Relaxed crystal structures

Rb2SeI2Cl4 (I4/m), relaxed in r2SCAN+rVV10:
{"group": "I4/m", "cell": {"a": 7.568, "c": 10.072}, "sites": [["Rb", "4d", 0, 0.5, 0.25], ["Se", "2a", 0, 0, 0], ["I", "4e", 0, 0, 0.2774], ["Cl", "8h", 0.208, 0.2431, 0]]}

RbICl4 (C2/c), relaxed in r2SCAN+rVV10:
{"group": "I2/c", "cell": {"a": 10.532, "b": 5.665, "c": 15.133, "beta": 125.85}, "sites": [["Rb", "4e", 0, 0.4971, 0.25], ["I", "4a", 0, 0, 0], ["Cl", "8f", 0.1249, 1.0027, 0.2015], ["Cl", "8f", 0.173, 0.3385, 0.0233]]}

RbICl2 (Pnma), relaxed in r2SCAN+rVV10:
{"group": "Pnma", "cell": {"a": 10.01, "b": 6.155, "c": 8.381}, "sites": [["Rb", "4c", 0.8413, 0.25, 0.4712], ["I", "4c", 0.3757, 0.25, 0.544], ["Cl", "4c", 0.1648, 0.25, 0.3563], ["Cl", "4c", 0.5708, 0.25, 0.7334]]}

RbI2Cl (R3m), relaxed in r2SCAN+rVV10:
{"group": "R3m", "cell": {"a": 6.456, "c": 12.784}, "sites": [["Rb", "3a", 0, 0, 0], ["Cl", "3a", 0, 0, 0.263], ["I", "3a", 0, 0, 0.4698], ["I", "3a", 0, 0, 0.6917]]}

Rb2SeCl4 (P4/mmm), relaxed in r2SCAN+rVV10:
{"group": "P4/mmm", "cell": {"a": 7.209, "c": 4.32}, "sites": [["Rb", "2e", 0, 0.5, 0.5], ["Se", "1a", 0, 0, 0], ["Cl", "4j", 0.2414, 0.2414, 0]]}

RbICl2 (Pa-3), relaxed in r2SCAN+rVV10:
{"group": "Pa-3", "cell": {"a": 8.172}, "sites": [["Rb", "4a", 0, 0, 0], ["I", "4b", 0.5, 0.5, 0.5], ["Cl", "8c", 0.3187, 0.3187, 0.3187]]}

RbICl2 (P21/c), relaxed in r2SCAN+rVV10:
{"group": "P2_1/c", "cell": {"a": 4.735, "b": 7.877, "c": 7.66, "beta": 108.46}, "sites": [["Rb", "2a", 0, 0, 0], ["I", "2c", 0, 0.5, 0], ["Cl", "4e", 0.3815, 0.3212, 0.2433]]}
